Relaxed structures from a DFT study of an adlayer of NH2 on Si-terminated C49-TiSi2(021) (axes a < c < b)

They can include metastable forms and reference structures, such as a clean host or a free molecule. Learned potentials proposed many of the starting structures, and made any amorphous part.

A slab (H24N12Si60Ti30), relaxed in rev-vdW-DF2 with the first 50 atoms held:
126
Lattice="11.7086 0 0 -1.6479 11.592 0 0 0 25" pbc="T T F"
Si 1.822 2.099 6
Si 10.859 4.418 6
Si 8.188 6.736 6
Si 5.517 9.055 6
Si 2.845 11.373 6
Si 8.806 2.053 6.371
Si 6.135 4.371 6.371
Si 3.464 6.689 6.371
Si 0.793 9.008 6.371
Si 9.83 11.326 6.371
Ti 7.108 0.096 7.026
Ti 4.437 2.414 7.026
Ti 1.766 4.732 7.026
Ti -0.906 7.051 7.026
Ti 8.132 9.369 7.026
Ti 11.299 2.226 7.299
Ti 8.627 4.544 7.299
Ti 5.956 6.863 7.299
Ti 3.285 9.181 7.299
Ti 0.614 11.499 7.299
Si 9.6 0.269 7.954
Si 6.929 2.587 7.954
Si 4.258 4.906 7.954
Si 1.586 7.224 7.954
Si -1.085 9.543 7.954
Si 4.876 0.222 8.325
Si 2.205 2.541 8.325
Si -0.466 4.859 8.325
Si 8.571 7.177 8.325
Si 5.9 9.496 8.325
Si 0.732 0.844 9.162
Si 9.77 3.162 9.162
Si 7.098 5.481 9.162
Si 4.427 7.799 9.162
Si 1.756 10.117 9.162
Si 7.717 0.797 9.533
Si 5.045 3.115 9.533
Si 2.374 5.434 9.533
Si -0.297 7.752 9.533
Si 8.74 10.07 9.533
Ti 3.347 1.158 10.188
Ti 0.676 3.477 10.188
Ti 9.713 5.795 10.188
Ti 7.042 8.114 10.188
Ti 4.371 10.432 10.188
Ti 10.209 0.97 10.46
Ti 7.538 3.289 10.46
Ti 4.866 5.607 10.46
Ti 2.195 7.926 10.46
Ti -0.476 10.244 10.46
Si 5.853 1.371 11.136
Si 3.187 3.649 11.107
Si 0.507 5.963 11.105
Si 9.56 8.291 11.107
Si 6.875 10.627 11.101
Si 1.094 1.267 11.456
Si 10.133 3.571 11.46
Si 7.424 5.866 11.5
Si 4.795 8.179 11.492
Si 2.116 10.54 11.46
Si 3.278 6.48 12.294
Si 0.662 8.868 12.292
Si 9.7 11.176 12.317
Si 8.646 1.922 12.354
Si 6.051 4.268 12.578
Si 4.944 11.128 12.75
Si 3.949 1.818 12.778
Si 1.218 4.139 12.761
Si 10.383 6.441 12.776
Si 7.648 8.814 12.753
Ti 11.206 2.116 13.218
Ti 0.505 11.408 13.236
Ti 8.64 4.449 13.312
Ti 3.229 9.094 13.263
Ti 5.905 6.809 13.478
Ti 3.676 4.301 13.565
Ti 1.095 6.748 13.556
Ti 10.193 9.006 13.607
Ti 7.495 11.332 13.604
Ti 6.468 1.992 13.774
Si 1.946 2.23 14.112
Si 8.492 6.955 14.064
Si 2.921 11.456 14.139
Si 5.726 9.335 14.151
Si -0.617 4.568 14.306
Si 3.484 6.883 14.641
Si 0.897 9.186 14.719
Si 8.972 2.145 14.793
Si 9.886 11.384 14.755
N 2.684 3.322 15.415
N 9.301 7.892 15.41
N 6.596 10.327 15.431
N 5.423 0.686 15.514
Si 7.387 4.724 15.5
N 6.1 3.421 15.645
N 1.979 6.488 15.587
N 6.272 6.185 15.682
H 5.148 3.781 15.798
H 1.876 3.764 15.896
H 10.011 7.379 15.938
N -0.186 4.471 16.046
H 1.934 5.578 16.046
H 6.072 11.012 15.978
H 5.923 0.036 16.126
H 4.814 1.252 16.112
H 3.212 2.811 16.131
H 8.761 8.467 16.058
H 7.267 9.87 16.05
H 5.379 6.003 16.155
H 6.729 6.939 16.204
H 1.694 7.25 16.233
N 0.116 0.071 16.496
N 9.416 2.139 16.541
H 6.318 2.824 16.451
H 10.985 3.731 16.523
N 1.141 9.158 16.511
H -0.175 5.333 16.596
H 11.557 1.004 16.827
H -0.57 11.471 16.786
H 9.498 1.201 16.942
H 1.95 9.668 16.876
H 8.86 2.754 17.149
N 8.156 4.706 17.108
H 9.155 4.918 17.119
H 0.316 9.381 17.073
H 7.693 5.203 17.87

A slab (H24N12Si60Ti30), relaxed in rev-vdW-DF2 with the first 50 atoms held:
126
Lattice="11.7086 0 0 -1.6479 11.592 0 0 0 25" pbc="T T F"
Si 1.822 2.099 6
Si 10.859 4.418 6
Si 8.188 6.736 6
Si 5.517 9.055 6
Si 2.845 11.373 6
Si 8.806 2.053 6.371
Si 6.135 4.371 6.371
Si 3.464 6.689 6.371
Si 0.793 9.008 6.371
Si 9.83 11.326 6.371
Ti 7.108 0.096 7.026
Ti 4.437 2.414 7.026
Ti 1.766 4.732 7.026
Ti -0.906 7.051 7.026
Ti 8.132 9.369 7.026
Ti 11.299 2.226 7.299
Ti 8.627 4.544 7.299
Ti 5.956 6.863 7.299
Ti 3.285 9.181 7.299
Ti 0.614 11.499 7.299
Si 9.6 0.269 7.954
Si 6.929 2.587 7.954
Si 4.258 4.906 7.954
Si 1.586 7.224 7.954
Si -1.085 9.543 7.954
Si 4.876 0.222 8.325
Si 2.205 2.541 8.325
Si -0.466 4.859 8.325
Si 8.571 7.177 8.325
Si 5.9 9.496 8.325
Si 0.732 0.844 9.162
Si 9.77 3.162 9.162
Si 7.098 5.481 9.162
Si 4.427 7.799 9.162
Si 1.756 10.117 9.162
Si 7.717 0.797 9.533
Si 5.045 3.115 9.533
Si 2.374 5.434 9.533
Si -0.297 7.752 9.533
Si 8.74 10.07 9.533
Ti 3.347 1.158 10.188
Ti 0.676 3.477 10.188
Ti 9.713 5.795 10.188
Ti 7.042 8.114 10.188
Ti 4.371 10.432 10.188
Ti 10.209 0.97 10.46
Ti 7.538 3.289 10.46
Ti 4.866 5.607 10.46
Ti 2.195 7.926 10.46
Ti -0.476 10.244 10.46
Si 5.836 1.37 11.093
Si 3.158 3.674 11.147
Si 0.509 5.964 11.124
Si 9.559 8.3 11.105
Si 6.88 10.627 11.095
Si 1.079 1.268 11.477
Si 10.139 3.58 11.477
Si 7.462 5.9 11.476
Si 4.807 8.187 11.471
Si 2.114 10.524 11.472
Si 8.666 1.912 12.328
Si 6.007 4.215 12.303
Si 9.685 11.175 12.332
Si 3.36 6.537 12.408
Si 0.668 8.877 12.406
Si 4.945 11.165 12.702
Si 3.878 1.838 12.782
Si 10.323 6.443 12.771
Si 7.646 8.803 12.75
Si 1.237 4.112 12.977
Ti 8.536 4.424 13.25
Ti 11.174 2.104 13.277
Ti 3.267 9.112 13.295
Ti 0.491 11.386 13.253
Ti 5.955 6.789 13.386
Ti 6.425 2.025 13.609
Ti 3.847 4.367 13.611
Ti 1.082 6.72 13.552
Ti 10.089 9.016 13.604
Ti 7.468 11.346 13.605
Si 8.399 6.922 14.117
Si 5.704 9.376 14.055
Si 2.991 11.557 14.13
Si 1.954 2.174 14.29
Si 10.943 4.613 14.306
Si 6.249 4.344 14.732
Si 8.851 2.137 14.768
Si 3.797 7.161 14.828
Si 9.888 11.386 14.787
Si 1.232 9.555 15.007
N 5.38 0.998 15.427
N 3.16 5.514 15.446
N 0.666 7.821 15.44
N 6.558 10.245 15.411
N 9.303 7.781 15.463
H 2.149 5.398 15.597
N 5.348 7.106 15.718
H -0.287 7.792 15.818
H 4.681 1.617 15.866
H 7.337 9.818 15.915
N 2.473 2.368 15.998
H 9.811 7.028 15.964
N 10.89 4.974 16.06
H 6.016 10.819 16.058
H 5.95 0.555 16.151
H 1.284 7.498 16.198
H 5.635 7.974 16.174
H 8.764 8.303 16.16
H 3.636 5.249 16.317
H 5.636 6.281 16.284
H 2.337 3.287 16.423
N 9.085 2.4 16.541
H 10.397 4.206 16.546
N 6.412 4.614 16.531
H 1.999 1.677 16.592
H 0.056 5.17 16.554
N 10.045 11.534 16.555
N 1.33 10.132 16.699
H 1.786 11.039 16.819
H 7.355 4.851 16.857
H 11.557 0.862 16.979
H 9.454 1.583 17.036
H 8.246 2.728 17.027
H -0.839 11.069 16.956
H 6.051 3.844 17.101
H 1.687 9.491 17.413

A slab (H24N12Si60Ti30), relaxed in rev-vdW-DF2 with the first 50 atoms held:
126
Lattice="11.7086 0 0 -1.6479 11.592 0 0 0 25" pbc="T T F"
Si 1.822 2.099 6
Si 10.859 4.418 6
Si 8.188 6.736 6
Si 5.517 9.055 6
Si 2.845 11.373 6
Si 8.806 2.053 6.371
Si 6.135 4.371 6.371
Si 3.464 6.689 6.371
Si 0.793 9.008 6.371
Si 9.83 11.326 6.371
Ti 7.108 0.096 7.026
Ti 4.437 2.414 7.026
Ti 1.766 4.732 7.026
Ti -0.906 7.051 7.026
Ti 8.132 9.369 7.026
Ti 11.299 2.226 7.299
Ti 8.627 4.544 7.299
Ti 5.956 6.863 7.299
Ti 3.285 9.181 7.299
Ti 0.614 11.499 7.299
Si 9.6 0.269 7.954
Si 6.929 2.587 7.954
Si 4.258 4.906 7.954
Si 1.586 7.224 7.954
Si -1.085 9.543 7.954
Si 4.876 0.222 8.325
Si 2.205 2.541 8.325
Si -0.466 4.859 8.325
Si 8.571 7.177 8.325
Si 5.9 9.496 8.325
Si 0.732 0.844 9.162
Si 9.77 3.162 9.162
Si 7.098 5.481 9.162
Si 4.427 7.799 9.162
Si 1.756 10.117 9.162
Si 7.717 0.797 9.533
Si 5.045 3.115 9.533
Si 2.374 5.434 9.533
Si -0.297 7.752 9.533
Si 8.74 10.07 9.533
Ti 3.347 1.158 10.188
Ti 0.676 3.477 10.188
Ti 9.713 5.795 10.188
Ti 7.042 8.114 10.188
Ti 4.371 10.432 10.188
Ti 10.209 0.97 10.46
Ti 7.538 3.289 10.46
Ti 4.866 5.607 10.46
Ti 2.195 7.926 10.46
Ti -0.476 10.244 10.46
Si 5.83 1.37 11.098
Si 3.169 3.665 11.144
Si 0.518 5.983 11.122
Si 9.559 8.3 11.101
Si 6.879 10.623 11.092
Si 1.09 1.26 11.457
Si 10.127 3.577 11.464
Si 7.454 5.899 11.476
Si 4.793 8.179 11.477
Si 2.098 10.508 11.477
Si 8.668 1.909 12.326
Si 5.998 4.21 12.301
Si 9.691 11.164 12.315
Si 3.323 6.543 12.451
Si 0.691 8.863 12.488
Si 10.309 6.454 12.737
Si 7.645 8.792 12.743
Si 4.947 11.168 12.691
Si 3.874 1.846 12.83
Si 1.247 4.108 12.801
Ti 11.191 2.081 13.218
Ti 8.532 4.438 13.266
Ti 3.267 9.103 13.309
Ti 0.486 11.417 13.261
Ti 5.95 6.8 13.385
Ti 6.45 2.027 13.615
Ti 3.847 4.373 13.617
Ti 10.08 9.018 13.593
Ti 7.488 11.335 13.592
Ti 0.992 6.623 13.722
Si 5.707 9.387 14.042
Si 10.923 4.486 14.135
Si 8.398 6.909 14.118
Si 2.99 11.545 14.138
Si 1.898 2.268 14.271
Si 6.258 4.345 14.73
Si 8.87 2.082 14.779
Si 9.935 11.414 14.763
Si 3.815 7.144 14.875
Si 1.274 9.771 15.063
N 5.445 0.953 15.428
N 9.241 7.884 15.448
N 6.565 10.259 15.4
N 0.209 5.23 15.482
N 3.284 5.479 15.501
N 0.678 8.056 15.471
N 5.409 7.136 15.704
H 2.304 5.379 15.78
H 4.834 1.629 15.894
H 0.737 4.423 15.883
H -0.258 8.096 15.896
H 7.313 9.809 15.926
N 1.887 2.673 16.017
H 6.049 10.875 16.03
H 6.02 0.487 16.134
H 9.784 7.259 16.052
H 5.682 8.014 16.15
H 8.642 8.43 16.074
H -0.314 5.664 16.25
H 1.295 7.675 16.202
H 3.869 5.204 16.299
H 5.685 6.328 16.297
N 0.097 0.119 16.523
H 1.381 1.938 16.538
N 9.122 2.237 16.539
H 2.772 2.897 16.478
N 6.439 4.635 16.534
H 10.098 2.19 16.846
H 7.372 4.972 16.8
N 1.367 10.318 16.765
H -0.801 11.149 16.949
H 1.702 11.273 16.901
H 8.661 3.029 16.993
H 10.957 0.078 17.094
H 6.239 3.801 17.095
H 1.834 9.708 17.443

A slab (H30N15Si60Ti30), relaxed in rev-vdW-DF2 with the first 50 atoms held:
135
Lattice="11.7086 0 0 -1.6479 11.592 0 0 0 25" pbc="T T F"
Si 1.822 2.099 6
Si 10.859 4.418 6
Si 8.188 6.736 6
Si 5.517 9.055 6
Si 2.845 11.373 6
Si 8.806 2.053 6.371
Si 6.135 4.371 6.371
Si 3.464 6.689 6.371
Si 0.793 9.008 6.371
Si 9.83 11.326 6.371
Ti 7.108 0.096 7.026
Ti 4.437 2.414 7.026
Ti 1.766 4.732 7.026
Ti -0.906 7.051 7.026
Ti 8.132 9.369 7.026
Ti 11.299 2.226 7.299
Ti 8.627 4.544 7.299
Ti 5.956 6.863 7.299
Ti 3.285 9.181 7.299
Ti 0.614 11.499 7.299
Si 9.6 0.269 7.954
Si 6.929 2.587 7.954
Si 4.258 4.906 7.954
Si 1.586 7.224 7.954
Si -1.085 9.543 7.954
Si 4.876 0.222 8.325
Si 2.205 2.541 8.325
Si -0.466 4.859 8.325
Si 8.571 7.177 8.325
Si 5.9 9.496 8.325
Si 0.732 0.844 9.162
Si 9.77 3.162 9.162
Si 7.098 5.481 9.162
Si 4.427 7.799 9.162
Si 1.756 10.117 9.162
Si 7.717 0.797 9.533
Si 5.045 3.115 9.533
Si 2.374 5.434 9.533
Si -0.297 7.752 9.533
Si 8.74 10.07 9.533
Ti 3.347 1.158 10.188
Ti 0.676 3.477 10.188
Ti 9.713 5.795 10.188
Ti 7.042 8.114 10.188
Ti 4.371 10.432 10.188
Ti 10.209 0.97 10.46
Ti 7.538 3.289 10.46
Ti 4.866 5.607 10.46
Ti 2.195 7.926 10.46
Ti -0.476 10.244 10.46
Si 5.863 1.343 11.091
Si 3.184 3.663 11.091
Si 0.5 5.985 11.122
Si 9.554 8.309 11.14
Si 6.877 10.615 11.101
Si 2.104 10.543 11.426
Si 1.048 1.229 11.475
Si 10.165 3.577 11.468
Si 7.456 5.882 11.478
Si 4.788 8.198 11.472
Si 8.697 1.902 12.272
Si 0.633 8.896 12.324
Si 6.049 4.214 12.394
Si 3.327 6.58 12.441
Si 9.742 11.223 12.568
Si 4.912 11.112 12.743
Si 4.063 1.811 12.764
Si 1.225 4.213 12.781
Si 10.3 6.454 12.8
Si 7.656 8.786 12.764
Ti 3.19 9.175 13.219
Ti 8.601 4.415 13.292
Ti 5.865 6.746 13.303
Ti 0.626 11.442 13.275
Ti 11.219 2.15 13.387
Ti 3.773 4.335 13.528
Ti 6.535 2.037 13.562
Ti 1.074 6.764 13.567
Ti 7.341 11.326 13.552
Ti 10.18 8.955 13.771
Si 2.114 2.326 13.941
Si 5.671 9.231 14.098
Si 8.329 6.847 14.153
Si -0.658 4.655 14.285
Si 3.052 11.521 14.279
Si 8.881 2.076 14.696
Si 0.958 9.206 14.764
N 5.47 5.497 15.221
Si 3.359 7.851 15.181
Si 7.033 4.47 15.304
N 2.75 3.332 15.378
N 6.42 10.306 15.401
Si 1.043 0.208 15.46
N 9.277 7.654 15.487
N -0.047 1.654 15.593
N 6.094 2.899 15.585
H 4.664 4.947 15.579
N 2.161 6.521 15.556
N 9.817 10.469 15.613
H 8.871 10.876 15.676
H 1.942 3.828 15.791
H 5.122 2.973 15.899
H 2.518 5.612 15.864
H 5.475 6.302 15.871
H 9.978 7.046 15.922
H 5.72 10.918 15.854
N 5.257 0.037 16.005
H 0.429 2.46 16.013
N -0.289 4.702 16.047
H 3.099 2.707 16.119
H 6.975 9.825 16.115
H 10.794 1.57 16.16
H 6.591 2.267 16.221
H 8.738 8.124 16.219
H 1.578 6.933 16.308
H 4.839 0.803 16.541
N 8.986 2.056 16.515
H 0.031 5.573 16.473
H 9.94 9.931 16.48
H 3.353 10.76 16.486
H 10.696 4.275 16.635
N 1.042 8.959 16.595
N 4.19 7.89 16.739
N 7.652 4.794 16.947
N 1.877 0.428 17.018
H 8.553 1.239 16.954
H 8.688 2.912 17.005
H 8.351 5.533 17.014
H 4.859 8.628 16.951
H 0.17 9.179 17.082
H 1.808 9.381 17.13
H 0.96 11.354 17.26
H 3.778 7.493 17.583
H 6.993 4.874 17.726
H 1.31 0.639 17.843

A slab (H30N15Si60Ti30), relaxed in rev-vdW-DF2 with the first 50 atoms held:
135
Lattice="11.7086 0 0 -1.6479 11.592 0 0 0 25" pbc="T T F"
Si 1.822 2.099 6
Si 10.859 4.418 6
Si 8.188 6.736 6
Si 5.517 9.055 6
Si 2.845 11.373 6
Si 8.806 2.053 6.371
Si 6.135 4.371 6.371
Si 3.464 6.689 6.371
Si 0.793 9.008 6.371
Si 9.83 11.326 6.371
Ti 7.108 0.096 7.026
Ti 4.437 2.414 7.026
Ti 1.766 4.732 7.026
Ti -0.906 7.051 7.026
Ti 8.132 9.369 7.026
Ti 11.299 2.226 7.299
Ti 8.627 4.544 7.299
Ti 5.956 6.863 7.299
Ti 3.285 9.181 7.299
Ti 0.614 11.499 7.299
Si 9.6 0.269 7.954
Si 6.929 2.587 7.954
Si 4.258 4.906 7.954
Si 1.586 7.224 7.954
Si -1.085 9.543 7.954
Si 4.876 0.222 8.325
Si 2.205 2.541 8.325
Si -0.466 4.859 8.325
Si 8.571 7.177 8.325
Si 5.9 9.496 8.325
Si 0.732 0.844 9.162
Si 9.77 3.162 9.162
Si 7.098 5.481 9.162
Si 4.427 7.799 9.162
Si 1.756 10.117 9.162
Si 7.717 0.797 9.533
Si 5.045 3.115 9.533
Si 2.374 5.434 9.533
Si -0.297 7.752 9.533
Si 8.74 10.07 9.533
Ti 3.347 1.158 10.188
Ti 0.676 3.477 10.188
Ti 9.713 5.795 10.188
Ti 7.042 8.114 10.188
Ti 4.371 10.432 10.188
Ti 10.209 0.97 10.46
Ti 7.538 3.289 10.46
Ti 4.866 5.607 10.46
Ti 2.195 7.926 10.46
Ti -0.476 10.244 10.46
Si 5.866 1.335 11.099
Si 3.185 3.667 11.085
Si 0.501 5.99 11.136
Si 9.554 8.306 11.139
Si 6.866 10.618 11.107
Si 2.12 10.542 11.443
Si 1.045 1.238 11.469
Si 10.167 3.574 11.468
Si 7.469 5.876 11.468
Si 4.777 8.201 11.465
Si 8.7 1.898 12.276
Si 0.613 8.888 12.288
Si 6.056 4.198 12.374
Si 3.334 6.589 12.45
Si 9.735 11.231 12.561
Si 7.638 8.781 12.745
Si 4.064 1.817 12.751
Si 1.237 4.235 12.791
Si 10.297 6.456 12.814
Si 4.9 11.101 12.805
Ti 8.604 4.417 13.286
Ti 5.877 6.726 13.251
Ti 3.205 9.136 13.261
Ti 0.602 11.454 13.265
Ti 11.231 2.159 13.392
Ti 3.797 4.349 13.512
Ti 6.541 2.032 13.568
Ti 1.079 6.799 13.609
Ti 7.342 11.316 13.565
Ti 10.136 8.963 13.775
Si 2.124 2.345 13.947
Si 8.304 6.84 14.137
Si 5.66 9.189 14.105
Si -0.649 4.66 14.297
Si 2.981 11.549 14.287
Si 8.895 2.079 14.704
Si 0.872 9.258 14.663
N 5.382 5.478 15.154
Si 6.987 4.528 15.265
Si 1.003 0.157 15.45
N 2.761 3.371 15.373
N 6.485 10.219 15.417
H 4.622 4.888 15.545
N 9.226 7.659 15.481
N -0.012 1.655 15.611
N 6.128 2.911 15.583
Si 3.087 8.127 15.562
N 9.728 10.475 15.564
H 8.802 10.925 15.628
H 2.672 5.729 15.665
N 2.104 6.582 15.66
H 1.967 3.877 15.8
H 5.306 6.322 15.764
H 5.167 2.914 15.934
H 9.947 7.066 15.902
H 0.509 2.441 16.017
H 5.849 10.796 15.975
N 4.746 0.164 16.082
H 3.176 2.798 16.12
N -0.315 4.658 16.078
H 7.089 9.691 16.055
H 10.833 1.616 16.185
H 8.68 8.099 16.228
H 6.708 2.396 16.256
N 1.798 9.162 16.438
H 9.838 9.931 16.429
H 3.927 0.636 16.493
H 5.598 0.589 16.453
N 9.002 2.151 16.53
H -0.202 5.565 16.538
H 1.503 6.514 16.489
H 10.685 4.126 16.596
H 2.267 10.078 16.63
N 4.339 7.77 16.795
N 7.58 4.879 16.915
H 5.046 8.499 16.914
H 8.686 1.321 17.039
H 8.67 3.006 16.998
H 8.285 5.615 16.973
N 1.759 0.239 17.079
H 1.301 8.815 17.27
H 0.608 11.017 17.437
H 6.893 5.013 17.663
H 4.016 7.471 17.72
H 1.151 0.602 17.819

A slab (H30N15Si60Ti30), relaxed in rev-vdW-DF2 with the first 50 atoms held:
135
Lattice="11.7086 0 0 -1.6479 11.592 0 0 0 25" pbc="T T F"
Si 1.822 2.099 6
Si 10.859 4.418 6
Si 8.188 6.736 6
Si 5.517 9.055 6
Si 2.845 11.373 6
Si 8.806 2.053 6.371
Si 6.135 4.371 6.371
Si 3.464 6.689 6.371
Si 0.793 9.008 6.371
Si 9.83 11.326 6.371
Ti 7.108 0.096 7.026
Ti 4.437 2.414 7.026
Ti 1.766 4.732 7.026
Ti -0.906 7.051 7.026
Ti 8.132 9.369 7.026
Ti 11.299 2.226 7.299
Ti 8.627 4.544 7.299
Ti 5.956 6.863 7.299
Ti 3.285 9.181 7.299
Ti 0.614 11.499 7.299
Si 9.6 0.269 7.954
Si 6.929 2.587 7.954
Si 4.258 4.906 7.954
Si 1.586 7.224 7.954
Si -1.085 9.543 7.954
Si 4.876 0.222 8.325
Si 2.205 2.541 8.325
Si -0.466 4.859 8.325
Si 8.571 7.177 8.325
Si 5.9 9.496 8.325
Si 0.732 0.844 9.162
Si 9.77 3.162 9.162
Si 7.098 5.481 9.162
Si 4.427 7.799 9.162
Si 1.756 10.117 9.162
Si 7.717 0.797 9.533
Si 5.045 3.115 9.533
Si 2.374 5.434 9.533
Si -0.297 7.752 9.533
Si 8.74 10.07 9.533
Ti 3.347 1.158 10.188
Ti 0.676 3.477 10.188
Ti 9.713 5.795 10.188
Ti 7.042 8.114 10.188
Ti 4.371 10.432 10.188
Ti 10.209 0.97 10.46
Ti 7.538 3.289 10.46
Ti 4.866 5.607 10.46
Ti 2.195 7.926 10.46
Ti -0.476 10.244 10.46
Si 5.865 1.34 11.097
Si 3.183 3.667 11.087
Si 0.5 5.985 11.122
Si 9.555 8.309 11.139
Si 6.874 10.617 11.103
Si 2.105 10.547 11.423
Si 1.049 1.231 11.473
Si 10.165 3.576 11.466
Si 7.458 5.883 11.477
Si 4.787 8.201 11.474
Si 8.696 1.901 12.27
Si 0.637 8.905 12.332
Si 6.051 4.212 12.393
Si 3.322 6.582 12.445
Si 9.741 11.222 12.56
Si 4.06 1.82 12.751
Si 1.227 4.215 12.788
Si 10.299 6.453 12.797
Si 7.659 8.783 12.76
Si 4.913 11.117 12.771
Ti 3.193 9.186 13.218
Ti 8.607 4.417 13.288
Ti 5.866 6.742 13.301
Ti 0.62 11.44 13.267
Ti 11.221 2.15 13.383
Ti 3.776 4.337 13.525
Ti 6.538 2.04 13.566
Ti 1.065 6.771 13.566
Ti 7.348 11.323 13.554
Ti 10.181 8.954 13.766
Si 2.117 2.321 13.942
Si 5.669 9.222 14.089
Si 8.33 6.847 14.158
Si -0.654 4.654 14.287
Si 3.031 11.579 14.281
Si 8.887 2.075 14.694
Si 0.97 9.206 14.778
N 5.456 5.48 15.212
Si 3.358 7.82 15.154
Si 7.039 4.491 15.291
Si 1.013 0.187 15.449
N 2.801 3.305 15.373
N 6.476 10.245 15.413
N 9.293 7.649 15.479
N -0.059 1.651 15.578
N 6.153 2.889 15.607
H 4.665 4.904 15.565
N 2.114 6.536 15.562
N 9.809 10.449 15.607
H 8.854 10.826 15.694
H 2.02 3.767 15.867
H 2.439 5.614 15.869
H 5.44 6.282 15.865
H 10.021 7.065 15.9
H 5.832 10.845 15.939
H 0.431 2.453 15.991
H 5.201 2.908 15.983
N 4.855 0.208 16.064
H 3.259 2.68 16.051
N -0.28 4.678 16.051
H 7.045 9.709 16.076
H 10.788 1.585 16.152
H 8.78 8.127 16.224
H 6.741 2.367 16.268
H 1.52 6.947 16.304
H 5.723 0.622 16.404
N 8.986 2.096 16.517
H 0.001 5.557 16.49
H 9.985 9.91 16.465
H 10.702 4.234 16.622
N 1.047 9.02 16.603
H 3.052 10.914 16.556
N 4.171 7.855 16.724
N 7.654 4.835 16.933
H 4.86 8.571 16.946
H 2.799 0.372 17.039
H 8.677 1.258 17.016
H 8.705 2.949 17.02
H 8.353 5.575 16.994
H 1.982 9.069 17.026
N 1.79 0.194 17.054
H 0.508 9.767 17.069
H 3.805 7.396 17.557
H 6.994 4.923 17.711
H 1.343 0.754 17.783

A slab (H30N15Si60Ti30), relaxed in rev-vdW-DF2 with the first 50 atoms held:
135
Lattice="11.7086 0 0 -1.6479 11.592 0 0 0 25" pbc="T T F"
Si 1.822 2.099 6
Si 10.859 4.418 6
Si 8.188 6.736 6
Si 5.517 9.055 6
Si 2.845 11.373 6
Si 8.806 2.053 6.371
Si 6.135 4.371 6.371
Si 3.464 6.689 6.371
Si 0.793 9.008 6.371
Si 9.83 11.326 6.371
Ti 7.108 0.096 7.026
Ti 4.437 2.414 7.026
Ti 1.766 4.732 7.026
Ti -0.906 7.051 7.026
Ti 8.132 9.369 7.026
Ti 11.299 2.226 7.299
Ti 8.627 4.544 7.299
Ti 5.956 6.863 7.299
Ti 3.285 9.181 7.299
Ti 0.614 11.499 7.299
Si 9.6 0.269 7.954
Si 6.929 2.587 7.954
Si 4.258 4.906 7.954
Si 1.586 7.224 7.954
Si -1.085 9.543 7.954
Si 4.876 0.222 8.325
Si 2.205 2.541 8.325
Si -0.466 4.859 8.325
Si 8.571 7.177 8.325
Si 5.9 9.496 8.325
Si 0.732 0.844 9.162
Si 9.77 3.162 9.162
Si 7.098 5.481 9.162
Si 4.427 7.799 9.162
Si 1.756 10.117 9.162
Si 7.717 0.797 9.533
Si 5.045 3.115 9.533
Si 2.374 5.434 9.533
Si -0.297 7.752 9.533
Si 8.74 10.07 9.533
Ti 3.347 1.158 10.188
Ti 0.676 3.477 10.188
Ti 9.713 5.795 10.188
Ti 7.042 8.114 10.188
Ti 4.371 10.432 10.188
Ti 10.209 0.97 10.46
Ti 7.538 3.289 10.46
Ti 4.866 5.607 10.46
Ti 2.195 7.926 10.46
Ti -0.476 10.244 10.46
Si 5.867 1.333 11.095
Si 3.179 3.668 11.085
Si 0.499 5.976 11.123
Si 9.553 8.313 11.143
Si 6.871 10.621 11.102
Si 2.104 10.519 11.44
Si 1.03 1.254 11.463
Si 10.188 3.573 11.455
Si 7.461 5.88 11.468
Si 4.792 8.209 11.457
Si 8.707 1.91 12.269
Si 0.575 8.86 12.34
Si 6.074 4.228 12.439
Si 3.329 6.568 12.37
Si 9.735 11.239 12.57
Si 4.06 1.832 12.716
Si 7.629 8.795 12.736
Si 1.246 4.223 12.811
Si 10.318 6.495 12.816
Si 4.92 11.106 12.764
Ti 0.596 11.503 13.228
Ti 8.67 4.429 13.255
Ti 5.851 6.767 13.266
Ti 3.243 9.13 13.254
Ti 11.242 2.191 13.406
Ti 6.537 2.018 13.537
Ti 3.796 4.338 13.507
Ti 1.152 6.709 13.531
Ti 7.355 11.331 13.56
Si 2.135 2.335 13.944
Ti 10.088 8.991 13.887
Si 8.265 6.836 14.103
Si 5.672 9.228 14.122
Si 4.695 0.019 14.263
Si -0.662 4.733 14.304
Si 1.16 9.466 14.572
Si 8.881 2.097 14.717
Si 7.371 4.312 15.233
N 4.748 6.209 15.215
Si 3.551 7.659 15.27
Si 0.963 0.155 15.399
N 2.933 3.221 15.391
N 6.452 10.292 15.416
N 6.088 3.042 15.544
N 9.018 7.673 15.513
N 9.602 10.57 15.541
H 8.726 11.114 15.497
N 0.007 1.698 15.64
H 4.28 5.346 15.55
N 2.079 6.567 15.617
N -0.076 8.655 15.595
H 5.124 3.353 15.7
H -0.047 7.657 15.818
H 3.435 2.512 15.949
H 2.305 5.62 15.936
H 5.546 6.302 15.861
H 5.787 10.916 15.883
H 2.255 3.663 16.023
H 9.675 7.065 16.024
N 4.823 0.218 16.063
H 0.572 2.434 16.073
N -0.652 5.091 16.081
H 7.007 9.81 16.128
H 10.852 1.658 16.216
H 8.37 8.113 16.173
H 5.692 0.638 16.402
H 6.359 2.488 16.365
H 1.574 7.018 16.39
H 0.249 5.217 16.547
H -0.248 9.201 16.453
H 9.581 10.094 16.453
H 3.049 10.91 16.542
N 9.003 2.073 16.565
H 10.499 4.427 16.628
N 7.358 5.042 16.834
N 3.795 8.32 16.905
H 2.724 0.079 17.012
H 8.588 1.257 17.023
H 4.401 9.137 16.977
N 0.085 11.411 16.974
H 8.817 2.908 17.13
H 8.027 5.763 17.097
H 6.797 4.721 17.622
H 3.982 7.692 17.692
H 1.262 0.154 17.819
